Relaxed point defects in MgB7 (Imma)

Each is one defect in a periodic cell, named by the atoms that it adds and removes. Nearby atoms may have rearranged, and its site needn't be the most stable one. Unless it was free, the lattice is the bulk crystal's, which may come from another functional.

One interstitial Mn atom (B112Mg16Mn, charge +3, atomic moments summing to 3.4 μB), loosely relaxed in r2SCAN:
129
Lattice="-5.9571 0 -8.0997 -5.9571 0 8.0997 0 10.4362 0" pbc="T T T"
B -5.961 6.954 -7.9
B -5.993 8.696 -7.905
B -6.889 5.885 -6.781
B -5.032 5.866 -6.776
B -6.915 9.774 -6.783
B -5.09 9.772 -6.771
B -5.981 0.885 -6.681
B -5.966 4.354 -6.676
Mg -4.496 2.644 -6.038
B -3.971 9.764 -5.319
Mg -6.071 7.766 -5.144
B -5.968 1.471 -4.99
B -5.97 3.762 -4.982
B -7.471 0.814 -4.413
B -4.462 0.83 -4.396
B -7.471 4.412 -4.415
B -4.457 4.397 -4.397
B -8.937 3.491 -3.853
B -8.937 1.745 -3.847
B -2.98 1.746 -3.837
B -2.98 3.477 -3.841
B -7.463 6.033 -3.692
B -4.45 6.025 -3.678
B -7.463 9.624 -3.675
B -4.454 9.621 -3.663
B -5.951 6.685 -3.115
B -5.955 8.951 -3.119
Mg -5.924 2.641 -2.961
B -9.874 0.682 -2.726
B -8.001 0.682 -2.726
B -3.903 0.676 -2.724
B -2.057 0.676 -2.724
B -3.909 4.546 -2.719
B -2.051 4.546 -2.719
B -9.869 4.564 -2.737
B -8.006 4.564 -2.737
B -8.937 6.084 -2.644
B -2.98 6.07 -2.616
B -8.937 9.608 -2.613
B -2.98 9.576 -2.616
Mg -7.439 7.804 -2.063
Mg -4.462 7.812 -2.028
Mg -1.498 7.812 -2.029
B -6.851 0.693 -1.357
B -5.954 6.079 -1.426
B -5.931 9.578 -1.45
B -5.012 0.679 -1.329
B -6.885 4.552 -1.328
B -5.027 4.553 -1.32
Mg -8.936 2.762 -1.226
Mg -2.979 2.65 -1.079
B -8.937 6.673 -0.962
B -2.98 6.686 -0.937
B -8.937 8.901 -0.89
B -2.98 8.957 -0.935
B -10.456 6.023 -0.371
B -7.418 6.023 -0.371
B -4.488 6.032 -0.364
B -1.472 6.032 -0.364
B -10.516 9.623 -0.429
B -7.359 9.623 -0.429
B -4.475 9.622 -0.373
B -1.485 9.622 -0.373
B -5.924 1.757 -0.217
B -5.948 3.487 -0.206
B -5.956 6.954 0.2
B -5.924 8.696 0.195
B -10.5 0.88 0.318
B -7.374 0.88 0.319
B -4.473 0.828 0.357
B -1.487 0.828 0.357
B -10.46 4.386 0.356
B -7.414 4.386 0.356
B -4.486 4.406 0.365
B -1.474 4.405 0.365
B -2.98 1.48 0.938
B -8.937 1.579 0.895
B -8.937 3.733 0.933
B -2.98 3.757 0.942
Mn -8.937 9.962 0.912
Mg -8.937 7.287 1.148
Mg -2.979 7.787 1.084
B -6.885 5.866 1.323
B -5.028 5.885 1.318
B -6.827 9.772 1.329
B -5.002 9.774 1.317
B -5.936 0.885 1.419
B -5.951 4.354 1.424
Mg -4.455 2.62 2.042
Mg -1.505 2.62 2.042
Mg -7.421 2.644 2.062
B -2.98 0.863 2.628
B -8.937 4.341 2.646
B -2.98 4.368 2.618
B -8.937 0.873 2.658
B -3.908 5.89 2.726
B -2.052 5.89 2.726
B -3.908 9.767 2.738
B -2.052 9.767 2.738
B -9.876 5.851 2.754
B -7.998 5.851 2.754
B -7.946 9.764 2.781
Mg -5.844 7.767 2.956
B -5.95 1.471 3.11
B -5.947 3.762 3.118
B -7.455 0.83 3.703
B -4.446 0.814 3.686
B -7.46 4.397 3.703
B -4.447 4.412 3.685
B -2.98 6.96 3.85
B -8.937 6.942 3.858
B -8.937 8.689 3.872
B -2.98 8.698 3.865
B -7.467 6.025 4.422
B -4.454 6.033 4.407
B -7.463 9.621 4.437
B -4.454 9.624 4.424
B -5.966 6.686 4.985
B -5.962 8.952 4.98
Mg -5.992 2.641 5.139
Mg -4.478 7.804 6.036
B -5.986 9.578 6.65
B -5.066 0.693 6.743
B -5.963 6.079 6.674
B -6.905 0.679 6.77
B -6.89 4.553 6.78
B -5.032 4.551 6.772
B -5.993 1.757 7.882
B -5.969 3.487 7.894

One interstitial Mn atom (B112Mg16Mn, charge +1, atomic moments summing to 3.5 μB), relaxed in r2SCAN:
129
Lattice="-5.9571 0 -8.0997 -5.9571 0 8.0997 0 10.4362 0" pbc="T T T"
B -5.963 6.957 -7.901
B -5.998 8.7 -7.902
B -6.887 5.886 -6.782
B -5.03 5.873 -6.781
B -6.918 9.776 -6.78
B -5.104 9.774 -6.766
B -5.986 0.879 -6.676
B -5.961 4.355 -6.677
Mg -4.483 2.627 -6.052
B -3.961 9.774 -5.31
Mg -5.971 7.829 -5.147
B -5.965 1.478 -4.985
B -5.964 3.75 -4.983
B -7.47 0.816 -4.411
B -4.453 0.835 -4.389
B -7.468 4.405 -4.418
B -4.453 4.399 -4.4
B -8.937 3.484 -3.856
B -8.937 1.74 -3.847
B -2.98 1.754 -3.816
B -2.98 3.484 -3.829
B -7.463 6.03 -3.7
B -4.449 6.029 -3.681
B -7.466 9.624 -3.687
B -4.453 9.622 -3.667
B -5.954 6.687 -3.12
B -5.954 8.962 -3.113
Mg -5.923 2.611 -2.957
B -9.87 0.668 -2.726
B -8.005 0.668 -2.726
B -3.9 0.68 -2.712
B -2.06 0.68 -2.712
B -9.867 4.554 -2.741
B -8.007 4.554 -2.741
B -3.908 4.555 -2.719
B -2.052 4.555 -2.719
B -8.937 6.072 -2.646
B -2.98 6.078 -2.615
B -8.937 9.583 -2.624
B -2.98 9.578 -2.61
Mg -7.446 7.814 -2.071
Mg -4.464 7.822 -2.027
Mg -1.497 7.822 -2.028
B -5.956 6.082 -1.429
B -5.936 9.573 -1.443
B -6.854 0.682 -1.346
B -5.013 0.677 -1.323
B -6.887 4.551 -1.329
B -5.029 4.556 -1.322
Mg -8.936 2.716 -1.168
Mg -2.98 2.62 -1.092
B -8.937 6.678 -0.991
B -2.98 6.698 -0.933
B -8.937 8.893 -0.944
B -2.98 8.958 -0.934
B -10.452 6.029 -0.38
B -7.423 6.028 -0.38
B -4.489 6.035 -0.364
B -1.471 6.035 -0.364
B -10.519 9.616 -0.411
B -7.356 9.616 -0.411
B -4.47 9.626 -0.365
B -1.49 9.626 -0.365
B -5.929 1.753 -0.214
B -5.948 3.486 -0.208
B -5.954 6.957 0.198
B -5.919 8.7 0.198
B -10.503 0.86 0.331
B -7.372 0.86 0.331
B -4.471 0.826 0.36
B -1.489 0.826 0.36
B -10.453 4.393 0.356
B -7.422 4.393 0.356
B -4.488 4.406 0.362
B -1.472 4.406 0.362
B -8.937 1.542 0.911
B -2.98 1.488 0.938
B -8.937 3.744 0.94
B -2.98 3.747 0.934
Mn -8.937 9.876 0.926
Mg -8.936 7.34 1.107
Mg -2.978 7.827 1.097
B -6.887 5.872 1.319
B -5.03 5.886 1.318
B -6.814 9.775 1.334
B -4.999 9.777 1.32
B -5.932 0.879 1.423
B -5.956 4.355 1.423
Mg -7.435 2.627 2.047
Mg -4.461 2.616 2.035
Mg -1.499 2.616 2.036
B -2.98 0.867 2.628
B -8.937 4.344 2.639
B -2.98 4.361 2.614
B -8.937 0.879 2.667
B -9.872 5.857 2.749
B -8.002 5.857 2.749
B -3.909 5.885 2.721
B -2.051 5.885 2.721
B -3.901 9.775 2.731
B -2.059 9.775 2.731
B -7.957 9.774 2.79
Mg -5.942 7.83 2.952
B -5.952 1.478 3.115
B -5.953 3.75 3.116
B -7.465 0.835 3.711
B -4.447 0.816 3.688
B -7.464 4.399 3.7
B -4.449 4.405 3.681
B -2.98 6.955 3.84
B -8.937 6.95 3.86
B -8.937 8.699 3.885
B -2.98 8.7 3.851
B -7.468 6.029 4.419
B -4.454 6.03 4.4
B -7.465 9.622 4.432
B -4.451 9.624 4.412
B -5.964 6.688 4.98
B -5.963 8.963 4.987
Mg -5.993 2.611 5.142
Mg -4.471 7.814 6.029
B -5.961 6.082 6.67
B -5.981 9.573 6.656
B -6.905 0.677 6.776
B -5.064 0.682 6.754
B -6.888 4.556 6.778
B -5.031 4.551 6.771
B -5.988 1.753 7.886
B -5.969 3.486 7.892

One interstitial Mn atom (B112Mg16Mn, charge -1, atomic moments summing to 1.8 μB), loosely relaxed in r2SCAN:
129
Lattice="-5.9571 0 -8.0997 -5.9571 0 8.0997 0 10.4362 0" pbc="T T T"
B -5.968 6.96 -7.911
B -6.008 8.704 -7.913
B -6.888 5.888 -6.783
B -5.032 5.881 -6.782
B -6.899 9.768 -6.778
B -5.064 9.759 -6.776
B -5.98 0.874 -6.676
B -5.96 4.356 -6.678
Mg -7.448 2.609 -6.068
Mg -4.479 2.619 -6.055
B -3.932 9.754 -5.329
Mg -5.889 7.892 -5.158
B -5.965 1.469 -4.983
B -5.963 3.75 -4.98
B -7.474 0.818 -4.413
B -4.451 0.837 -4.388
B -7.468 4.405 -4.418
B -4.452 4.402 -4.4
B -8.937 1.738 -3.85
B -8.937 3.482 -3.857
B -2.98 1.752 -3.826
B -2.98 3.484 -3.831
B -7.464 6.032 -3.702
B -4.448 6.032 -3.68
B -7.469 9.626 -3.688
B -4.452 9.626 -3.683
B -5.954 6.695 -3.124
B -5.957 8.972 -3.112
Mg -5.906 2.558 -2.955
B -9.869 0.667 -2.726
B -8.005 0.667 -2.726
B -3.9 0.687 -2.711
B -2.061 0.687 -2.711
B -9.867 4.551 -2.74
B -8.008 4.551 -2.74
B -3.908 4.552 -2.719
B -2.052 4.552 -2.719
B -8.937 6.069 -2.646
B -2.98 6.078 -2.613
B -8.937 9.576 -2.623
B -2.98 9.585 -2.609
Mg -7.448 7.823 -2.061
Mg -4.466 7.839 -2.019
Mg -1.495 7.839 -2.02
B -5.956 6.081 -1.432
B -5.958 9.581 -1.439
B -6.862 0.69 -1.343
B -5.016 0.683 -1.321
B -6.887 4.547 -1.332
B -5.032 4.549 -1.325
Mg -2.98 2.565 -1.093
Mg -8.937 2.654 -1.134
B -8.937 6.669 -0.996
B -2.98 6.693 -0.932
B -8.937 8.903 -0.945
B -2.98 8.981 -0.932
B -10.452 6.029 -0.384
B -7.422 6.029 -0.384
B -4.489 6.032 -0.366
B -1.471 6.032 -0.366
B -10.483 9.598 -0.402
B -7.392 9.598 -0.402
B -4.48 9.633 -0.368
B -1.481 9.633 -0.369
B -5.952 1.749 -0.205
B -5.954 3.483 -0.204
B -5.95 6.96 0.189
B -5.909 8.704 0.187
B -10.475 0.846 0.352
B -7.4 0.846 0.352
B -4.483 0.83 0.364
B -1.477 0.83 0.364
B -10.451 4.398 0.355
B -7.424 4.399 0.355
B -4.49 4.402 0.36
B -1.47 4.402 0.36
B -8.937 1.512 0.94
B -2.98 1.484 0.942
B -2.98 3.736 0.932
B -8.937 3.774 0.943
Mn -8.937 9.868 0.949
Mg -8.936 7.388 1.085
Mg -2.976 7.867 1.097
B -6.885 5.881 1.317
B -5.03 5.888 1.317
B -6.854 9.759 1.324
B -5.019 9.768 1.322
B -5.938 0.874 1.424
B -5.958 4.356 1.422
Mg -7.439 2.619 2.045
Mg -4.469 2.609 2.031
B -8.937 0.883 2.648
B -2.98 0.869 2.629
B -8.937 4.353 2.637
B -2.98 4.36 2.614
B -9.871 5.866 2.748
B -8.004 5.866 2.748
B -3.908 5.886 2.717
B -2.053 5.886 2.717
B -3.905 9.776 2.729
B -2.055 9.776 2.729
B -7.986 9.754 2.771
Mg -6.022 7.893 2.941
B -5.953 1.469 3.117
B -5.955 3.749 3.119
B -7.467 0.837 3.712
B -4.444 0.818 3.687
B -7.465 4.402 3.699
B -4.45 4.405 3.682
B -2.98 6.955 3.837
B -2.98 8.703 3.847
B -8.937 6.957 3.871
B -8.937 8.705 3.919
B -7.469 6.032 4.42
B -4.454 6.033 4.398
B -7.465 9.626 4.417
B -4.448 9.626 4.411
B -5.963 6.695 4.976
B -5.961 8.972 4.987
Mg -6.01 2.558 5.144
Mg -4.47 7.823 6.039
B -5.961 6.081 6.667
B -5.959 9.581 6.66
B -6.901 0.683 6.779
B -5.055 0.69 6.756
B -6.885 4.549 6.775
B -5.03 4.547 6.768
B -5.966 1.749 7.894
B -5.964 3.483 7.895

One interstitial Mn atom (B112Mg16Mn, charge -3), loosely relaxed in r2SCAN:
129
Lattice="-5.9571 0 -8.0997 -5.9571 0 8.0997 0 10.4362 0" pbc="T T T"
B -5.979 6.966 -7.92
B -6.019 8.707 -7.92
B -6.886 5.899 -6.778
B -5.041 5.904 -6.777
B -5.038 9.692 -6.758
B -6.899 9.776 -6.779
B -5.974 0.854 -6.682
B -5.956 4.367 -6.677
Mg -7.438 2.602 -6.08
Mg -4.469 2.611 -6.071
B -3.959 9.681 -5.356
Mg -5.841 7.925 -5.129
B -5.96 1.446 -4.997
B -5.959 3.756 -4.986
B -7.473 0.819 -4.415
B -4.444 0.823 -4.395
B -7.465 4.405 -4.418
B -4.452 4.407 -4.407
B -8.938 1.738 -3.859
B -2.98 1.739 -3.855
B -8.937 3.48 -3.857
B -2.981 3.481 -3.846
B -7.462 6.032 -3.698
B -4.449 6.032 -3.677
B -7.467 9.63 -3.684
B -4.452 9.617 -3.694
B -5.954 6.692 -3.117
B -5.956 8.992 -3.097
Mg -5.875 2.525 -2.974
B -9.868 0.676 -2.726
B -8.007 0.675 -2.726
B -3.898 0.695 -2.715
B -2.061 0.695 -2.715
B -9.865 4.546 -2.736
B -8.009 4.546 -2.736
B -3.907 4.546 -2.722
B -2.054 4.545 -2.722
B -8.937 6.065 -2.64
B -2.98 6.074 -2.611
B -8.938 9.582 -2.614
B -2.98 9.6 -2.61
Mg -7.443 7.83 -2.053
Mg -4.468 7.851 -2.013
Mg -1.493 7.851 -2.014
B -5.954 6.083 -1.429
B -5.978 9.585 -1.429
B -6.861 0.706 -1.35
B -5.023 0.695 -1.329
B -6.885 4.544 -1.331
B -5.037 4.543 -1.326
Mg -2.98 2.529 -1.082
Mg -8.936 2.624 -1.09
B -8.937 6.681 -0.995
B -2.98 6.691 -0.932
B -8.937 8.907 -0.932
B -2.98 8.998 -0.934
B -10.453 6.038 -0.379
B -7.421 6.038 -0.378
B -4.485 6.028 -0.363
B -1.475 6.029 -0.364
B -10.474 9.606 -0.391
B -7.4 9.605 -0.391
B -4.477 9.642 -0.36
B -1.484 9.642 -0.36
B -5.959 1.748 -0.19
B -5.957 3.484 -0.194
B -5.938 6.966 0.18
B -5.898 8.707 0.179
B -10.453 0.846 0.34
B -7.421 0.846 0.34
B -4.481 0.822 0.354
B -1.479 0.823 0.354
B -10.446 4.415 0.354
B -7.428 4.414 0.354
B -4.49 4.403 0.361
B -1.469 4.404 0.36
B -8.937 1.482 0.946
B -2.98 1.465 0.944
B -2.98 3.743 0.934
B -8.938 3.84 0.944
Mn -8.937 9.905 0.939
Mg -8.937 7.43 1.086
Mg -2.975 7.906 1.094
B -6.876 5.903 1.323
B -5.031 5.898 1.322
B -6.878 9.691 1.342
B -5.019 9.776 1.32
B -5.943 0.854 1.418
B -5.961 4.366 1.423
Mg -7.448 2.611 2.028
Mg -4.479 2.602 2.02
B -8.937 0.834 2.612
B -2.98 0.866 2.628
B -8.937 4.366 2.63
B -2.98 4.362 2.616
B -9.872 5.883 2.747
B -8.003 5.883 2.747
B -3.906 5.89 2.719
B -2.053 5.89 2.719
B -7.958 9.681 2.743
B -3.905 9.771 2.732
B -2.056 9.771 2.732
Mg -6.072 7.925 2.97
B -5.957 1.446 3.102
B -5.958 3.757 3.115
B -7.472 0.823 3.705
B -4.445 0.819 3.685
B -7.466 4.406 3.692
B -4.452 4.405 3.682
B -2.98 6.955 3.842
B -8.937 6.957 3.887
B -8.937 8.696 3.923
B -2.98 8.705 3.856
B -7.468 6.032 4.422
B -4.455 6.032 4.402
B -7.464 9.617 4.406
B -4.451 9.63 4.415
B -5.964 6.691 4.982
B -5.961 8.992 5.004
Mg -6.042 2.526 5.125
Mg -4.474 7.83 6.047
B -5.964 6.084 6.67
B -5.94 9.585 6.671
B -6.895 0.695 6.771
B -5.056 0.706 6.75
B -6.88 4.544 6.773
B -5.032 4.545 6.768
B -5.958 1.748 7.91
B -5.961 3.484 7.905

One interstitial Mn atom (B112Mg16Mn, charge +5, atomic moments summing to 1.9 μB), loosely relaxed in r2SCAN:
129
Lattice="-5.9571 0 -8.0997 -5.9571 0 8.0997 0 10.4362 0" pbc="T T T"
B -5.958 6.955 -7.897
B -5.994 8.692 -7.901
B -6.891 5.886 -6.78
B -5.035 5.866 -6.771
B -6.916 9.765 -6.779
B -5.092 9.781 -6.797
B -5.984 0.878 -6.678
B -5.97 4.357 -6.674
Mg -4.489 2.655 -6.057
B -3.937 9.774 -5.32
Mg -6.126 7.724 -5.142
B -5.96 1.484 -4.985
B -5.969 3.753 -4.978
B -7.469 0.811 -4.422
B -4.464 0.841 -4.393
B -7.472 4.41 -4.421
B -4.461 4.394 -4.395
B -8.937 1.747 -3.852
B -8.938 3.489 -3.855
B -2.98 1.75 -3.825
B -2.98 3.476 -3.839
B -7.462 6.031 -3.694
B -4.45 6.024 -3.674
B -7.464 9.622 -3.679
B -4.464 9.623 -3.668
B -5.951 6.687 -3.11
B -5.965 8.944 -3.125
Mg -5.922 2.661 -2.946
B -9.877 0.686 -2.726
B -7.997 0.686 -2.726
B -3.905 0.68 -2.724
B -2.056 0.68 -2.724
B -3.911 4.543 -2.718
B -2.049 4.543 -2.718
B -9.872 4.563 -2.74
B -8.003 4.563 -2.74
B -8.937 6.083 -2.656
B -2.98 6.067 -2.616
B -8.937 9.608 -2.626
B -2.981 9.573 -2.617
Mg -7.443 7.799 -2.059
Mg -4.461 7.807 -2.028
Mg -1.499 7.806 -2.028
B -5.932 9.586 -1.458
B -6.851 0.704 -1.36
B -5.948 6.08 -1.425
B -5.011 0.683 -1.325
B -6.881 4.555 -1.333
B -5.023 4.552 -1.318
Mg -8.935 2.759 -1.229
Mg -2.978 2.665 -1.094
B -8.937 6.63 -0.971
B -2.98 6.676 -0.937
B -8.937 8.919 -0.882
B -2.981 8.959 -0.942
B -10.463 6.022 -0.373
B -7.411 6.022 -0.373
B -4.487 6.033 -0.362
B -1.473 6.032 -0.361
B -10.503 9.638 -0.422
B -7.371 9.639 -0.422
B -4.478 9.62 -0.375
B -1.482 9.619 -0.375
B -5.924 1.763 -0.222
B -5.948 3.487 -0.205
B -5.959 6.956 0.202
B -5.923 8.693 0.199
B -10.501 0.876 0.324
B -7.374 0.876 0.324
B -4.473 0.83 0.36
B -1.487 0.828 0.36
B -10.473 4.394 0.351
B -7.402 4.395 0.351
B -4.487 4.405 0.373
B -1.473 4.404 0.373
B -8.938 1.484 0.917
B -2.98 1.485 0.929
B -2.981 3.753 0.938
B -8.937 3.858 0.94
Mn -8.937 9.93 0.923
Mg -8.936 7.261 1.147
Mg -2.977 7.777 1.081
B -6.882 5.867 1.328
B -5.027 5.887 1.319
B -6.826 9.782 1.303
B -5.002 9.766 1.321
B -5.934 0.879 1.422
B -5.947 4.357 1.426
Mg -4.454 2.62 2.045
Mg -1.506 2.62 2.044
Mg -7.428 2.655 2.044
B -2.98 0.858 2.63
B -2.98 4.373 2.615
B -8.938 0.89 2.658
B -8.937 4.342 2.672
B -3.909 5.891 2.726
B -2.052 5.891 2.726
B -3.908 9.763 2.735
B -2.052 9.763 2.734
B -9.881 5.851 2.759
B -7.994 5.851 2.759
B -7.981 9.774 2.78
Mg -5.785 7.726 2.958
B -5.957 1.482 3.115
B -5.949 3.754 3.12
B -7.454 0.84 3.707
B -4.448 0.81 3.678
B -7.456 4.395 3.705
B -4.445 4.411 3.679
B -2.98 6.959 3.848
B -8.937 6.94 3.859
B -8.938 8.682 3.887
B -2.98 8.694 3.861
B -7.467 6.024 4.426
B -4.456 6.03 4.406
B -7.454 9.623 4.431
B -4.452 9.621 4.421
B -5.966 6.687 4.991
B -5.953 8.944 4.973
Mg -5.99 2.66 5.152
Mg -4.475 7.799 6.041
B -5.985 9.585 6.641
B -5.066 0.703 6.739
B -5.97 6.078 6.675
B -6.906 0.682 6.773
B -6.895 4.551 6.782
B -5.037 4.554 6.767
B -5.994 1.762 7.877
B -5.969 3.486 7.895

One interstitial Mn atom (B112Mg16Mn, charge -2, atomic moments summing to 1 μB), loosely relaxed in r2SCAN:
129
Lattice="-5.9571 0 -8.0997 -5.9571 0 8.0997 0 10.4362 0" pbc="T T T"
B -5.977 6.966 -7.911
B -6.012 8.709 -7.915
B -6.892 5.896 -6.777
B -5.038 5.891 -6.777
B -6.897 9.776 -6.772
B -5.981 0.875 -6.68
B -5.963 4.365 -6.673
B -5.069 9.717 -6.742
Mg -7.447 2.611 -6.069
Mg -4.482 2.62 -6.045
B -3.961 9.725 -5.352
Mg -5.871 7.93 -5.138
B -5.969 1.463 -4.986
B -5.967 3.758 -4.975
B -7.478 0.825 -4.41
B -4.451 0.836 -4.39
B -7.471 4.411 -4.412
B -4.455 4.41 -4.398
B -8.941 3.488 -3.851
B -8.941 1.743 -3.847
B -2.983 1.75 -3.842
B -2.983 3.487 -3.836
B -7.467 6.04 -3.694
B -4.452 6.038 -3.674
B -7.472 9.633 -3.682
B -4.451 9.63 -3.683
B -5.958 6.702 -3.116
B -5.959 8.989 -3.096
Mg -5.895 2.538 -2.959
B -9.874 0.676 -2.722
B -8.007 0.676 -2.722
B -3.907 0.694 -2.712
B -2.059 0.693 -2.712
B -9.87 4.556 -2.733
B -8.011 4.556 -2.733
B -3.911 4.553 -2.716
B -2.055 4.553 -2.716
B -8.941 6.076 -2.637
B -2.983 6.08 -2.607
B -8.941 9.584 -2.617
B -2.984 9.604 -2.606
Mg -7.449 7.835 -2.046
Mg -4.468 7.854 -2.014
Mg -1.499 7.854 -2.014
B -5.958 6.085 -1.426
B -5.971 9.589 -1.424
B -6.865 0.711 -1.343
B -5.026 0.698 -1.323
B -6.889 4.551 -1.326
B -5.036 4.551 -1.32
Mg -2.983 2.545 -1.088
Mg -8.941 2.645 -1.135
B -8.941 6.675 -0.985
B -2.983 6.698 -0.928
B -8.941 8.917 -0.932
B -2.984 9.001 -0.927
B -10.457 6.036 -0.376
B -7.424 6.036 -0.376
B -4.49 6.035 -0.361
B -1.477 6.035 -0.361
B -10.477 9.607 -0.381
B -7.404 9.607 -0.381
B -4.484 9.644 -0.357
B -1.483 9.644 -0.357
B -5.957 1.755 -0.188
B -5.957 3.488 -0.195
B -5.947 6.966 0.189
B -5.912 8.709 0.184
B -10.461 0.859 0.348
B -7.421 0.86 0.348
B -4.486 0.837 0.357
B -1.481 0.836 0.357
B -10.455 4.406 0.361
B -7.426 4.406 0.361
B -4.493 4.408 0.365
B -1.474 4.408 0.365
B -8.941 1.549 0.939
B -2.983 1.486 0.945
B -2.983 3.74 0.938
B -8.941 3.78 0.947
Mn -8.941 9.931 0.939
Mg -8.941 7.442 1.094
Mg -2.984 7.894 1.103
B -6.886 5.891 1.323
B -5.032 5.896 1.322
B -5.027 9.776 1.328
B -5.943 0.875 1.42
B -5.961 4.365 1.427
B -6.855 9.717 1.357
Mg -4.477 2.611 2.031
Mg -7.442 2.62 2.055
B -8.941 0.872 2.635
B -2.983 0.873 2.631
B -8.94 4.363 2.639
B -2.984 4.367 2.621
B -3.911 5.894 2.724
B -2.056 5.894 2.723
B -7.964 9.725 2.747
B -3.911 9.783 2.733
B -2.056 9.783 2.733
B -9.874 5.877 2.751
B -8.007 5.877 2.751
Mg -6.054 7.929 2.962
B -5.955 1.463 3.114
B -5.957 3.757 3.124
B -7.473 0.835 3.71
B -4.446 0.825 3.689
B -7.469 4.41 3.702
B -4.453 4.411 3.688
B -2.983 6.963 3.844
B -8.94 6.962 3.882
B -8.941 8.708 3.921
B -2.983 8.71 3.853
B -7.472 6.038 4.426
B -4.457 6.04 4.406
B -7.474 9.63 4.416
B -4.452 9.633 4.418
B -5.966 6.703 4.984
B -5.965 8.99 5.003
Mg -6.029 2.537 5.141
Mg -4.475 7.835 6.053
B -5.966 6.085 6.673
B -5.953 9.589 6.676
B -6.898 0.698 6.776
B -5.059 0.711 6.756
B -6.888 4.551 6.78
B -5.035 4.55 6.774
B -5.968 1.754 7.911
B -5.967 3.488 7.905

One interstitial Mn atom (B112Mg16Mn, atomic moments summing to 2.8 μB), loosely relaxed in r2SCAN:
129
Lattice="-5.9571 0 -8.0997 -5.9571 0 8.0997 0 10.4362 0" pbc="T T T"
B -5.969 6.958 -7.905
B -6.006 8.7 -7.906
B -6.888 5.886 -6.782
B -5.032 5.876 -6.782
B -6.906 9.769 -6.778
B -5.087 9.768 -6.764
B -5.986 0.88 -6.671
B -5.962 4.356 -6.677
Mg -4.486 2.626 -6.055
B -3.96 9.774 -5.326
Mg -5.94 7.871 -5.156
B -5.967 1.477 -4.979
B -5.965 3.748 -4.979
B -7.473 0.818 -4.41
B -4.449 0.843 -4.39
B -7.468 4.405 -4.418
B -4.452 4.399 -4.401
B -8.937 3.483 -3.854
B -8.937 1.738 -3.844
B -2.98 1.755 -3.819
B -2.98 3.484 -3.83
B -7.463 6.031 -3.701
B -4.448 6.03 -3.683
B -7.466 9.625 -3.688
B -4.449 9.622 -3.677
B -5.952 6.691 -3.126
B -5.954 8.97 -3.112
Mg -5.923 2.579 -2.95
B -9.87 0.664 -2.722
B -8.004 0.664 -2.722
B -3.903 0.681 -2.713
B -2.057 0.681 -2.713
B -9.867 4.553 -2.74
B -8.008 4.553 -2.74
B -3.909 4.554 -2.721
B -2.052 4.554 -2.721
B -8.937 6.071 -2.646
B -2.98 6.079 -2.618
B -8.937 9.573 -2.626
B -2.98 9.582 -2.617
Mg -7.442 7.814 -2.073
Mg -4.466 7.832 -2.023
Mg -1.495 7.832 -2.024
B -5.954 6.083 -1.431
B -5.948 9.577 -1.439
B -6.866 0.68 -1.334
B -5.014 0.677 -1.319
B -6.887 4.552 -1.33
B -5.029 4.555 -1.324
Mg -8.936 2.682 -1.156
Mg -2.98 2.588 -1.095
B -8.937 6.677 -0.991
B -8.937 8.872 -0.963
B -2.98 6.699 -0.936
B -2.98 8.973 -0.937
B -10.453 6.03 -0.382
B -7.421 6.031 -0.382
B -4.487 6.033 -0.366
B -1.473 6.033 -0.366
B -10.493 9.585 -0.401
B -7.381 9.585 -0.401
B -4.477 9.631 -0.37
B -1.483 9.631 -0.371
B -5.944 1.75 -0.211
B -5.951 3.485 -0.208
B -5.949 6.958 0.194
B -5.911 8.7 0.193
B -4.48 0.831 0.364
B -1.48 0.831 0.364
B -10.489 0.857 0.358
B -7.386 0.857 0.358
B -10.453 4.396 0.356
B -7.422 4.397 0.356
B -4.488 4.405 0.361
B -1.472 4.404 0.361
B -8.937 1.546 0.926
B -2.98 1.484 0.938
B -2.98 3.742 0.933
B -8.937 3.752 0.94
Mn -8.937 9.884 0.917
Mg -8.936 7.366 1.105
Mg -2.977 7.852 1.096
B -6.885 5.876 1.318
B -5.029 5.886 1.317
B -6.831 9.768 1.336
B -5.012 9.77 1.321
B -5.932 0.88 1.429
B -5.955 4.356 1.422
Mg -7.431 2.626 2.044
Mg -4.464 2.613 2.034
Mg -1.497 2.613 2.034
B -2.98 0.87 2.63
B -8.937 4.345 2.637
B -2.98 4.36 2.615
B -8.937 0.881 2.661
B -9.872 5.859 2.746
B -8.003 5.859 2.746
B -3.909 5.885 2.719
B -2.051 5.885 2.719
B -3.904 9.776 2.731
B -2.056 9.776 2.731
B -7.958 9.774 2.774
Mg -5.972 7.871 2.943
B -5.95 1.477 3.121
B -5.952 3.748 3.12
B -7.468 0.843 3.71
B -4.445 0.818 3.69
B -7.465 4.399 3.699
B -4.449 4.405 3.682
B -2.98 6.955 3.838
B -2.98 8.701 3.847
B -8.937 6.954 3.859
B -8.937 8.705 3.886
B -7.469 6.03 4.416
B -4.454 6.031 4.399
B -7.468 9.621 4.422
B -4.451 9.625 4.411
B -5.966 6.691 4.974
B -5.963 8.97 4.988
Mg -5.993 2.579 5.149
Mg -4.475 7.814 6.027
B -5.963 6.083 6.669
B -5.97 9.576 6.661
B -6.904 0.676 6.78
B -5.051 0.679 6.765
B -6.888 4.555 6.776
B -5.03 4.552 6.77
B -5.974 1.75 7.889
B -5.966 3.485 7.892
